Relaxed structures from a DFT study of these cases:
- the reaction O-H* + SiMe3(NMe2) → O-SiMe3* + HNMe2 (SiMe3(NMe2) = (dimethylamino)trimethylsilane) on amorphous TiO2 with 4.1 OH per nm²
- the reaction SiMe3(NMe2) → SiMe3* + NMe2* (SiMe3(NMe2) = (dimethylamino)trimethylsilane) on amorphous TiO2 with 4.1 OH per nm²
- (dimethylamino)trimethylsilane adsorbed on amorphous TiO2 with 4.1 OH per nm²
- the reaction SiMe3(NMe2) → SiC5H15N(H)* (in which the surface's O-H bond parts, with what it took from the surface in brackets; SiMe3(NMe2) = (dimethylamino)trimethylsilane) on amorphous TiO2 with 4.1 OH per nm²

They can include metastable forms and reference structures, such as a clean host or a free molecule. Learned potentials proposed many of the starting structures, and made any amorphous part.

A slab (C5H21NO75SiTi36), relaxed in r2SCAN+rVV10 with the first 47 atoms held:
139
Lattice="13 0 0 -6.5 11.2583 0 0 0 32.5" pbc="T T F"
O 7.145 3.862 6
O -3.152 5.491 6.403
O 4.19 3.112 6.476
O 3.922 0.177 6.751
Ti 8.773 4.061 6.781
O -2.293 8.465 6.923
O 9.6 2.466 7.042
Ti 5.65 3.967 7.07
Ti -2.344 6.75 7.476
Ti 3.905 1.723 7.724
O 5.365 5.664 7.66
Ti -2.189 10.043 7.885
O -0.652 6.258 7.987
Ti 9.406 1.253 8.396
O 8.118 4.448 8.43
O 4.618 8.38 8.356
O 4.009 11.092 8.418
O 5.609 2.754 8.466
O 7.615 0.843 8.588
O 2.293 1.978 8.579
O -0.467 9.516 8.633
O -3.709 9.711 8.83
Ti 5.281 6.845 9.042
O 4.681 0.531 9.054
O -3.212 6.684 9.059
O 7.301 7.459 9.077
O 1.489 4.777 9.332
O 6.505 10.214 9.358
Ti 4.756 9.804 9.48
Ti 6.247 1.338 9.596
Ti 8.244 5.801 9.605
Ti 0.102 5.889 9.558
Ti -5.104 9.102 9.731
O 9.808 2.031 9.946
O 3.756 6.204 9.909
Ti 1.299 1.832 10.098
Ti 0.307 9.35 10.187
O 2.165 9.78 10.227
O -0.526 1.768 10.281
O 6.402 5.481 10.282
O 0.693 7.411 10.531
Ti 2.87 4.807 10.566
O -1.097 5.112 10.661
O 4.293 3.589 10.766
O 5.373 8.192 10.752
O -0.17 11.157 10.923
O 1.778 0.325 10.963
O 6.774 2.569 11.086
Ti 10.988 1.42 11.191
O 8.897 5.027 11.151
O 1.805 3.08 11.344
O -1.391 8.985 11.257
O 4.394 10.723 11.272
Ti 5.805 4.26 11.446
O -4.4 8.768 11.433
Ti -2.457 4.949 11.829
Ti 2.67 10.116 11.948
O 10.697 3.053 12.144
O 1.958 5.513 12.1
O 8.777 0.713 12.152
Ti 1.498 7.297 12.31
Ti -2.83 8.586 12.317
O 4.675 5.594 12.363
Ti 5.062 7.507 12.359
O 3.125 8.131 12.367
O 0.943 9.338 12.416
O -2.472 6.765 12.502
Ti 2.16 0.095 12.729
Ti 7.445 1.802 12.673
Ti -0.738 10.365 12.666
O -2.7 10.603 12.749
O 6.789 6.995 12.995
O 11.941 1.192 13.071
Ti 1.877 3.404 13.214
O 6.307 3.913 13.33
O 5.456 9.004 13.447
O 6.266 0.704 13.491
O 2.185 1.658 13.588
O -5.583 10.36 13.626
O -2.209 4.757 13.789
Ti -1.451 3.005 13.862
O 0.497 6.899 13.862
O -1.149 9.072 13.924
Ti 5.425 10.82 13.907
O 0.269 3.675 13.964
H 0.239 5.967 13.951
O -3.797 8.201 14.046
Ti 7.314 8.38 13.995
O 3.486 10.522 14.008
O 8.345 2.597 14.124
O 3.236 4.058 14.244
Ti 4.773 4.965 14.192
Ti -2.967 6.451 14.39
O 4.385 6.717 14.651
H 7.067 0.367 15.038
Ti 7.47 4.164 15.048
O 8.493 5.622 14.986
O 10.777 2.384 15.338
O 1.369 8.945 15.329
O -1.741 6.92 15.537
Ti -0.386 8.286 15.454
O 7.848 0.363 15.623
Ti 2.697 10.087 15.608
O 5.862 4.678 15.694
O 6.733 8.166 15.699
O 5.785 11.121 15.663
Ti 9.05 1.885 15.788
H 0.903 5.312 16.143
H 2.136 6.581 16.099
Ti 5.023 7.592 16.127
H 6.261 10.408 16.115
H -1.528 4.681 16.442
O 3.961 9.002 16.415
O 8.188 3.233 16.533
O -1.05 9.488 16.638
H -1.955 9.807 16.58
C 1.419 6.064 16.739
O 9.834 0.369 16.816
H 10.807 0.352 16.819
N 0.448 7.044 17.285
C -1.31 4.587 17.502
H 1.974 5.561 17.539
H 5.336 5.674 17.488
H -0.543 3.819 17.628
O 4.96 6.559 17.608
H 2.005 8.438 17.615
H -2.878 7.48 17.753
H -2.22 4.224 17.989
C 1.183 7.987 18.164
Si -0.815 6.197 18.294
H 0.51 8.769 18.514
C -2.257 7.323 18.634
H 1.624 7.468 19.019
H -1.93 8.298 19.002
H -2.875 6.865 19.411
H 0.937 5.262 19.828
C -0.032 5.755 19.939
H -0.694 5.048 20.448
H 0.099 6.613 20.6

A slab (C5H21NO75SiTi36), relaxed in r2SCAN+rVV10 with the first 47 atoms held:
139
Lattice="13 0 0 -6.5 11.2583 0 0 0 32.5" pbc="T T F"
O 7.145 3.862 6
O -3.152 5.491 6.403
O 4.19 3.112 6.476
O 3.922 0.177 6.751
Ti 8.773 4.061 6.781
O -2.293 8.465 6.923
O 9.6 2.466 7.042
Ti 5.65 3.967 7.07
Ti -2.344 6.75 7.476
Ti 3.905 1.723 7.724
O 5.365 5.664 7.66
Ti -2.189 10.043 7.885
O -0.652 6.258 7.987
Ti 9.406 1.253 8.396
O 8.118 4.448 8.43
O 4.618 8.38 8.356
O 4.009 11.092 8.418
O 5.609 2.754 8.466
O 7.615 0.843 8.588
O 2.293 1.978 8.579
O -0.467 9.516 8.633
O -3.709 9.711 8.83
Ti 5.281 6.845 9.042
O 4.681 0.531 9.054
O -3.212 6.684 9.059
O 7.301 7.459 9.077
O 1.489 4.777 9.332
O 6.505 10.214 9.358
Ti 4.756 9.804 9.48
Ti 6.247 1.338 9.596
Ti 8.244 5.801 9.605
Ti 0.102 5.889 9.558
Ti -5.104 9.102 9.731
O 9.808 2.031 9.946
O 3.756 6.204 9.909
Ti 1.299 1.832 10.098
Ti 0.307 9.35 10.187
O 2.165 9.78 10.227
O -0.526 1.768 10.281
O 6.402 5.481 10.282
O 0.693 7.411 10.531
Ti 2.87 4.807 10.566
O -1.097 5.112 10.661
O 4.293 3.589 10.766
O 5.373 8.192 10.752
O -0.17 11.157 10.923
O 1.778 0.325 10.963
O 6.782 2.575 11.067
Ti 10.991 1.428 11.207
O 8.889 5.055 11.162
O 1.815 3.075 11.346
O -1.372 8.989 11.325
O 4.385 10.726 11.267
Ti 5.81 4.26 11.443
O -4.4 8.737 11.425
Ti -2.46 4.954 11.828
Ti 2.677 10.144 11.968
O 10.665 3.067 12.137
O 1.958 5.513 12.106
O 8.766 0.725 12.157
Ti 1.517 7.301 12.293
Ti -2.864 8.574 12.329
O 4.688 5.578 12.375
Ti 5.085 7.504 12.37
O 3.128 8.115 12.353
O 0.936 9.349 12.44
O -2.43 6.775 12.521
Ti -0.734 10.413 12.642
Ti 2.149 0.085 12.725
Ti 7.455 1.857 12.678
O -2.704 10.593 12.766
O 6.821 6.953 12.962
O 11.915 1.237 13.069
Ti 1.866 3.398 13.207
O 6.35 3.881 13.317
O 6.255 0.766 13.459
O 5.472 8.916 13.527
O 2.113 1.638 13.619
O -5.543 10.306 13.604
O -2.21 4.759 13.767
Ti -1.45 2.989 13.859
O 0.261 3.706 13.937
O 0.49 6.898 13.869
H 0.214 5.97 13.952
Ti 7.31 8.32 14.002
O 3.469 10.458 13.988
Ti 5.461 10.824 13.956
O 8.395 2.598 14.135
O -3.761 8.178 14.058
O -1.1 9.275 14.106
O 3.257 3.995 14.232
Ti 4.782 4.933 14.194
Ti -2.916 6.42 14.418
O 4.361 6.65 14.684
H 7.115 0.354 15.016
O 8.533 5.599 15.019
Ti 7.503 4.142 15.058
H 3.908 1.299 15.154
Ti -0.307 8.242 15.323
O 10.791 2.487 15.391
O 1.438 8.856 15.393
O -1.63 6.839 15.536
O 7.882 0.333 15.616
Ti 2.748 10.051 15.613
O 5.794 11.165 15.56
O 5.871 4.614 15.691
O 6.788 8.004 15.702
Ti 9.089 1.874 15.795
H -3.342 10.059 15.839
H 0.874 2.532 16.067
Ti 5.038 7.571 16.121
C 4.156 1.359 16.214
H -5.429 11.171 16.212
H 4.704 2.296 16.366
O 4.008 8.993 16.445
H 4.827 0.537 16.476
O 8.175 3.188 16.549
H 10.9 0.322 16.647
O 9.925 0.362 16.763
H -4.439 8.997 16.753
C -3.864 9.921 16.783
H 1.941 3.691 16.85
C 1.433 2.732 16.982
O -0.763 8.874 16.998
N -4.789 11.065 17.027
Si 2.67 1.399 17.314
H 5.427 5.668 17.437
H -1.373 8.305 17.477
O 5.022 6.534 17.603
H -3.13 9.889 17.587
H 0.715 2.841 17.797
H 6.65 9.914 17.847
C -5.72 10.749 18.148
H 0.151 0.356 18.35
H -5.14 10.49 19.031
C 3.197 1.333 19.095
H 3.798 0.45 19.323
H 3.832 2.203 19.282
H 2.363 1.382 19.796

A slab (C5H21NO75SiTi36), relaxed in r2SCAN+rVV10 with the first 47 atoms held:
139
Lattice="13 0 0 -6.5 11.2583 0 0 0 32.5" pbc="T T F"
O 7.145 3.862 6
O -3.152 5.491 6.403
O 4.19 3.112 6.476
O 3.922 0.177 6.751
Ti 8.773 4.061 6.781
O -2.293 8.465 6.923
O 9.6 2.466 7.042
Ti 5.65 3.967 7.07
Ti -2.344 6.75 7.476
Ti 3.905 1.723 7.724
O 5.365 5.664 7.66
Ti -2.189 10.043 7.885
O -0.652 6.258 7.987
Ti 9.406 1.253 8.396
O 8.118 4.448 8.43
O 4.618 8.38 8.356
O 4.009 11.092 8.418
O 5.609 2.754 8.466
O 7.615 0.843 8.588
O 2.293 1.978 8.579
O -0.467 9.516 8.633
O -3.709 9.711 8.83
Ti 5.281 6.845 9.042
O 4.681 0.531 9.054
O -3.212 6.684 9.059
O 7.301 7.459 9.077
O 1.489 4.777 9.332
O 6.505 10.214 9.358
Ti 4.756 9.804 9.48
Ti 6.247 1.338 9.596
Ti 8.244 5.801 9.605
Ti 0.102 5.889 9.558
Ti -5.104 9.102 9.731
O 9.808 2.031 9.946
O 3.756 6.204 9.909
Ti 1.299 1.832 10.098
Ti 0.307 9.35 10.187
O 2.165 9.78 10.227
O -0.526 1.768 10.281
O 6.402 5.481 10.282
O 0.693 7.411 10.531
Ti 2.87 4.807 10.566
O -1.097 5.112 10.661
O 4.293 3.589 10.766
O 5.373 8.192 10.752
O -0.17 11.157 10.923
O 1.778 0.325 10.963
O 6.782 2.576 11.074
Ti 10.986 1.423 11.196
O 8.903 5.043 11.157
O 1.808 3.077 11.346
O -1.391 8.986 11.277
O 4.395 10.722 11.276
Ti 5.806 4.259 11.446
O -4.392 8.743 11.431
Ti -2.453 4.959 11.84
Ti 2.667 10.112 11.957
O 10.705 3.058 12.145
O 1.963 5.507 12.099
O 8.787 0.717 12.15
Ti 1.499 7.293 12.307
Ti -2.838 8.58 12.338
O 4.683 5.593 12.367
Ti 5.065 7.508 12.359
O 3.128 8.129 12.363
O 0.938 9.348 12.426
O -2.44 6.768 12.539
Ti -0.756 10.396 12.641
Ti 2.143 0.108 12.733
Ti 7.467 1.824 12.662
O -2.719 10.626 12.721
O 6.79 6.988 13.011
O 11.915 1.189 13.09
Ti 1.865 3.415 13.209
O 6.325 3.906 13.328
O 6.28 0.729 13.467
O 5.455 8.992 13.451
O 2.161 1.668 13.612
O -5.59 10.353 13.616
O -2.228 4.743 13.794
O 0.487 6.89 13.833
Ti -1.465 3.005 13.881
H 0.232 5.96 13.949
Ti 5.396 10.806 13.907
O 0.254 3.677 13.954
Ti 7.319 8.375 14.007
O -1.188 9.179 13.958
O 3.474 10.488 14.015
O 8.376 2.591 14.12
O -3.788 8.181 14.071
O 3.242 4.052 14.232
Ti 4.777 4.97 14.192
Ti -2.928 6.435 14.444
O 4.376 6.706 14.67
H 7.12 0.34 14.938
Ti 7.481 4.148 15.047
O 8.522 5.589 15.029
O 10.777 2.402 15.384
Ti -0.418 8.327 15.401
O 1.439 8.832 15.379
O 7.848 0.315 15.59
H 5.076 0.897 15.56
H 3.804 2.107 15.552
O -1.659 6.841 15.564
Ti 2.695 10.02 15.635
O 5.872 4.675 15.692
O 6.722 8.163 15.704
O 5.755 11.097 15.667
Ti 9.052 1.852 15.785
H -3.483 9.944 16.14
H 6.161 10.337 16.113
H -4.734 11.194 16.081
C 4.518 1.587 16.196
Ti 5.021 7.572 16.151
O 8.134 3.16 16.539
O 3.992 8.994 16.477
H 5.204 2.334 16.6
C -4.043 10.664 16.744
O -0.871 9.212 16.767
O 9.794 0.35 16.853
H 10.765 0.334 16.88
H 5.413 5.653 17.439
Si 3.598 0.657 17.493
H -4.639 10.109 17.471
O 5.034 6.526 17.626
H -1.283 10.163 17.647
H 6.529 0.883 17.899
H 2.026 2.386 18.197
N -1.632 10.944 18.401
C 2.756 1.766 18.725
C 6.079 0.444 18.787
H 3.454 2.445 19.219
H -3.031 9.598 19.22
H 0.298 11.018 19.239
H 2.214 1.209 19.492
H 5.831 1.229 19.503
C -2.164 10.171 19.542
H -1.398 9.476 19.89
H -2.446 10.837 20.358

A slab (C5H21NO75SiTi36), relaxed in r2SCAN+rVV10 with the first 47 atoms held:
139
Lattice="13 0 0 -6.5 11.2583 0 0 0 32.5" pbc="T T F"
O 7.145 3.862 6
O -3.152 5.491 6.403
O 4.19 3.112 6.476
O 3.922 0.177 6.751
Ti 8.773 4.061 6.781
O -2.293 8.465 6.923
O 9.6 2.466 7.042
Ti 5.65 3.967 7.07
Ti -2.344 6.75 7.476
Ti 3.905 1.723 7.724
O 5.365 5.664 7.66
Ti -2.189 10.043 7.885
O -0.652 6.258 7.987
Ti 9.406 1.253 8.396
O 8.118 4.448 8.43
O 4.618 8.38 8.356
O 4.009 11.092 8.418
O 5.609 2.754 8.466
O 7.615 0.843 8.588
O 2.293 1.978 8.579
O -0.467 9.516 8.633
O -3.709 9.711 8.83
Ti 5.281 6.845 9.042
O 4.681 0.531 9.054
O -3.212 6.684 9.059
O 7.301 7.459 9.077
O 1.489 4.777 9.332
O 6.505 10.214 9.358
Ti 4.756 9.804 9.48
Ti 6.247 1.338 9.596
Ti 8.244 5.801 9.605
Ti 0.102 5.889 9.558
Ti -5.104 9.102 9.731
O 9.808 2.031 9.946
O 3.756 6.204 9.909
Ti 1.299 1.832 10.098
Ti 0.307 9.35 10.187
O 2.165 9.78 10.227
O -0.526 1.768 10.281
O 6.402 5.481 10.282
O 0.693 7.411 10.531
Ti 2.87 4.807 10.566
O -1.097 5.112 10.661
O 4.293 3.589 10.766
O 5.373 8.192 10.752
O -0.17 11.157 10.923
O 1.778 0.325 10.963
O 6.776 2.566 11.088
O 8.893 5.024 11.149
Ti 10.986 1.425 11.195
O 1.809 3.081 11.341
O -1.384 8.984 11.257
O 4.395 10.724 11.278
Ti 5.808 4.256 11.443
O -4.401 8.775 11.431
Ti -2.46 4.951 11.827
Ti 2.67 10.116 11.949
O 10.69 3.059 12.147
O 1.958 5.513 12.1
O 8.78 0.712 12.153
Ti 1.496 7.296 12.302
Ti -2.828 8.585 12.311
O 4.684 5.587 12.368
Ti 5.067 7.501 12.357
O 3.123 8.122 12.368
O 0.947 9.333 12.421
O -2.485 6.766 12.496
Ti 2.165 0.097 12.726
Ti 7.448 1.802 12.679
Ti -0.735 10.362 12.672
O -2.694 10.602 12.75
O 6.798 7.01 12.971
O 11.906 1.199 13.087
Ti 1.874 3.402 13.208
O 6.315 3.897 13.33
O 5.442 9.003 13.445
O 6.276 0.7 13.497
O 2.181 1.659 13.589
O -5.598 10.374 13.603
O -2.218 4.768 13.789
O 0.464 6.876 13.845
Ti -1.462 3.018 13.873
O 0.26 3.684 13.942
H 0.215 5.94 13.916
O -1.136 9.063 13.923
Ti 5.404 10.819 13.908
O -3.803 8.216 14.03
Ti 7.318 8.403 13.966
O 3.469 10.514 14.033
O 8.36 2.582 14.135
O 3.231 4.063 14.235
Ti 4.781 4.949 14.196
Ti -3.008 6.451 14.385
O 4.434 6.704 14.665
O 8.451 5.619 14.974
H 7.073 0.362 15.075
Ti 7.463 4.14 15.054
O 10.793 2.439 15.382
Ti -0.377 8.221 15.425
O 1.362 8.934 15.391
O -1.83 6.956 15.55
H 1.929 6.009 15.596
Ti 2.695 10.082 15.646
O 7.854 0.363 15.658
O 5.849 4.622 15.703
O 6.763 8.203 15.68
O 5.793 11.132 15.656
Ti 9.067 1.889 15.804
H -0.234 4.928 16.101
Ti 5.071 7.61 16.123
H 6.287 10.427 16.101
O 3.988 9.007 16.424
O 8.192 3.225 16.545
C 1.901 6.336 16.635
H 2.527 7.216 16.736
O -1.044 9.362 16.675
H -1.997 9.489 16.729
O 9.86 0.377 16.823
H 10.834 0.357 16.811
N 0.516 6.674 17.032
C -0.237 5.397 17.086
H 2.307 5.536 17.262
H -1.268 5.564 17.383
H 5.446 5.694 17.474
O 5.093 6.587 17.61
H 0.24 4.701 17.785
H 0.847 9.82 18.019
H 2.412 9.012 18.35
H -1.932 7.712 18.497
C 1.364 9.097 18.65
Si 0.532 7.431 18.687
C -1.228 7.487 19.298
H 2.608 6.333 19.526
H 1.367 9.493 19.67
C 1.555 6.341 19.813
H -1.52 6.538 19.753
H 1.202 5.309 19.856
H -1.332 8.263 20.059
H 1.498 6.743 20.828

A slab (C5H21NO75SiTi36), relaxed in r2SCAN+rVV10 with the first 47 atoms held:
139
Lattice="13 0 0 -6.5 11.2583 0 0 0 32.5" pbc="T T F"
O 7.145 3.862 6
O -3.152 5.491 6.403
O 4.19 3.112 6.476
O 3.922 0.177 6.751
Ti 8.773 4.061 6.781
O -2.293 8.465 6.923
O 9.6 2.466 7.042
Ti 5.65 3.967 7.07
Ti -2.344 6.75 7.476
Ti 3.905 1.723 7.724
O 5.365 5.664 7.66
Ti -2.189 10.043 7.885
O -0.652 6.258 7.987
Ti 9.406 1.253 8.396
O 8.118 4.448 8.43
O 4.618 8.38 8.356
O 4.009 11.092 8.418
O 5.609 2.754 8.466
O 7.615 0.843 8.588
O 2.293 1.978 8.579
O -0.467 9.516 8.633
O -3.709 9.711 8.83
Ti 5.281 6.845 9.042
O 4.681 0.531 9.054
O -3.212 6.684 9.059
O 7.301 7.459 9.077
O 1.489 4.777 9.332
O 6.505 10.214 9.358
Ti 4.756 9.804 9.48
Ti 6.247 1.338 9.596
Ti 8.244 5.801 9.605
Ti 0.102 5.889 9.558
Ti -5.104 9.102 9.731
O 9.808 2.031 9.946
O 3.756 6.204 9.909
Ti 1.299 1.832 10.098
Ti 0.307 9.35 10.187
O 2.165 9.78 10.227
O -0.526 1.768 10.281
O 6.402 5.481 10.282
O 0.693 7.411 10.531
Ti 2.87 4.807 10.566
O -1.097 5.112 10.661
O 4.293 3.589 10.766
O 5.373 8.192 10.752
O -0.17 11.157 10.923
O 1.778 0.325 10.963
O 6.785 2.572 11.07
Ti 10.987 1.425 11.199
O 8.903 5.043 11.156
O -1.383 8.982 11.272
O 4.393 10.721 11.283
O 1.809 3.071 11.357
Ti 5.808 4.256 11.443
O -4.387 8.763 11.433
Ti -2.452 4.95 11.838
Ti 2.658 10.132 11.959
O 10.702 3.058 12.147
O 1.957 5.528 12.091
O 8.777 0.729 12.152
Ti 1.506 7.292 12.3
Ti -2.828 8.577 12.331
O 4.685 5.588 12.36
Ti 5.062 7.498 12.355
O 3.12 8.129 12.352
O 0.93 9.362 12.433
O -2.436 6.765 12.531
Ti -0.748 10.43 12.621
Ti 2.14 0.059 12.723
Ti 7.466 1.854 12.679
O -2.697 10.611 12.727
O 6.792 6.976 12.994
O 11.902 1.185 13.086
Ti 1.873 3.347 13.235
O 6.343 3.898 13.316
O 6.264 0.751 13.449
O 5.438 8.961 13.468
O 2.145 1.602 13.608
O -5.615 10.326 13.601
O -2.219 4.748 13.793
Ti -1.457 2.998 13.885
O 0.495 6.897 13.869
Ti 5.387 10.787 13.889
O 0.256 3.669 13.953
H 0.257 5.962 13.983
Ti 7.315 8.35 14.01
O -1.177 9.154 13.956
O 3.459 10.476 14.008
O 8.386 2.609 14.131
O -3.782 8.179 14.061
O 3.282 4.001 14.175
Ti 4.785 4.959 14.186
Ti -2.923 6.435 14.429
O 4.35 6.684 14.666
H 7.063 0.391 15.026
O 8.534 5.621 15.015
Ti 7.495 4.167 15.055
H 4.468 1.643 15.221
Ti -0.394 8.281 15.311
O 10.779 2.411 15.387
O 1.372 8.877 15.401
O 7.859 0.348 15.586
O -1.633 6.851 15.556
Ti 2.689 10.046 15.637
O 5.737 11.1 15.636
O 5.892 4.705 15.679
O 6.722 8.114 15.695
Ti 9.054 1.875 15.806
H -4.738 11.239 15.821
Ti 5.008 7.563 16.14
H 6.323 10.482 16.1
C 4.706 1.477 16.274
H 5.237 0.525 16.369
O 3.958 8.985 16.431
O 8.163 3.211 16.54
H 5.379 2.269 16.613
H 0.227 3.531 16.709
H 2.269 4.83 16.67
H -3.598 10.24 16.721
O 9.813 0.344 16.827
O -0.911 9.127 16.84
C -4.285 11.087 16.802
H 10.783 0.32 16.862
H 0.291 1.781 16.902
N 2.149 2.755 17.003
H 3.792 4.053 17.107
Si 3.155 1.368 17.304
C 0.722 2.718 17.255
C 2.718 4.054 17.305
H -1.682 8.845 17.34
H -5.062 10.82 17.524
H 5.419 5.701 17.573
O 5 6.57 17.641
H 0.466 2.844 18.32
H 2.568 4.359 18.353
C 3.65 1.231 19.106
H 4.295 0.364 19.273
H 4.206 2.115 19.429
H 2.78 1.131 19.759

A slab (C5H21NO75SiTi36), relaxed in r2SCAN+rVV10 with the first 47 atoms held:
139
Lattice="13 0 0 -6.5 11.2583 0 0 0 32.5" pbc="T T F"
O 7.145 3.862 6
O -3.152 5.491 6.403
O 4.19 3.112 6.476
O 3.922 0.177 6.751
Ti 8.773 4.061 6.781
O -2.293 8.465 6.923
O 9.6 2.466 7.042
Ti 5.65 3.967 7.07
Ti -2.344 6.75 7.476
Ti 3.905 1.723 7.724
O 5.365 5.664 7.66
Ti -2.189 10.043 7.885
O -0.652 6.258 7.987
Ti 9.406 1.253 8.396
O 8.118 4.448 8.43
O 4.618 8.38 8.356
O 4.009 11.092 8.418
O 5.609 2.754 8.466
O 7.615 0.843 8.588
O 2.293 1.978 8.579
O -0.467 9.516 8.633
O -3.709 9.711 8.83
Ti 5.281 6.845 9.042
O 4.681 0.531 9.054
O -3.212 6.684 9.059
O 7.301 7.459 9.077
O 1.489 4.777 9.332
O 6.505 10.214 9.358
Ti 4.756 9.804 9.48
Ti 6.247 1.338 9.596
Ti 8.244 5.801 9.605
Ti 0.102 5.889 9.558
Ti -5.104 9.102 9.731
O 9.808 2.031 9.946
O 3.756 6.204 9.909
Ti 1.299 1.832 10.098
Ti 0.307 9.35 10.187
O 2.165 9.78 10.227
O -0.526 1.768 10.281
O 6.402 5.481 10.282
O 0.693 7.411 10.531
Ti 2.87 4.807 10.566
O -1.097 5.112 10.661
O 4.293 3.589 10.766
O 5.373 8.192 10.752
O -0.17 11.157 10.923
O 1.778 0.325 10.963
O 6.776 2.568 11.072
Ti 10.991 1.432 11.21
O 8.895 5.055 11.161
O 1.815 3.075 11.344
O -1.389 8.993 11.28
O 4.384 10.729 11.27
Ti 5.81 4.259 11.444
O -4.38 8.761 11.428
Ti -2.456 4.96 11.835
Ti 2.675 10.138 11.966
O 10.666 3.072 12.145
O 1.958 5.512 12.105
O 8.76 0.726 12.154
Ti 1.509 7.295 12.298
Ti -2.836 8.58 12.341
O 4.685 5.567 12.381
Ti 5.075 7.498 12.363
O 3.121 8.117 12.353
O 0.928 9.355 12.435
O -2.434 6.774 12.532
Ti -0.741 10.422 12.616
Ti 2.135 0.068 12.721
Ti 7.45 1.846 12.684
O -2.7 10.624 12.753
O 6.81 6.951 12.953
O 11.9 1.233 13.08
Ti 1.859 3.386 13.207
O 6.354 3.873 13.318
O 6.263 0.739 13.479
O 5.445 8.902 13.533
O 2.085 1.625 13.607
O -5.566 10.292 13.602
O -2.208 4.765 13.784
Ti -1.456 2.989 13.868
O 0.256 3.701 13.941
O 0.501 6.904 13.871
H 0.243 5.972 13.969
Ti 7.295 8.311 14.002
O -1.183 9.152 13.962
O 3.441 10.455 13.985
Ti 5.444 10.81 13.954
O 8.385 2.573 14.147
O -3.785 8.161 14.063
O 3.258 3.966 14.229
Ti 4.777 4.913 14.197
Ti -2.925 6.426 14.432
O 4.339 6.621 14.699
H 7.099 0.351 15.04
O 8.53 5.591 15.016
Ti 7.5 4.13 15.063
H 3.738 1.274 15.234
Ti -0.395 8.281 15.308
O 10.783 2.475 15.399
O 1.379 8.862 15.414
O -1.646 6.88 15.572
Ti 2.721 10.032 15.606
O 5.764 11.132 15.565
O 7.848 0.32 15.664
O 5.872 4.599 15.695
O 6.76 7.991 15.698
Ti 9.085 1.861 15.805
H -3.426 9.947 15.937
H 0.756 2.376 16.062
Ti 5.016 7.554 16.123
C 3.994 1.293 16.294
H -5.533 11.021 16.29
O 3.965 8.966 16.443
H 4.664 0.458 16.514
H 4.541 2.224 16.476
H 10.885 0.287 16.643
O 8.179 3.18 16.556
O 9.91 0.335 16.764
O -0.866 9.23 16.821
H 1.711 3.56 16.946
H -4.497 8.862 16.852
C -3.944 9.799 16.881
C 1.238 2.577 17.02
N -4.9 10.923 17.112
H -0.205 9.836 17.169
Si 2.505 1.284 17.392
H 5.435 5.674 17.474
O 5.023 6.539 17.622
H -3.207 9.778 17.681
H 0.459 2.636 17.782
H 6.536 9.755 17.9
C -5.838 10.586 18.221
H 0.03 0.187 18.438
H -5.266 10.305 19.102
C 3.016 1.251 19.179
H 3.632 0.382 19.421
H 3.627 2.138 19.371
H 2.172 1.283 19.869
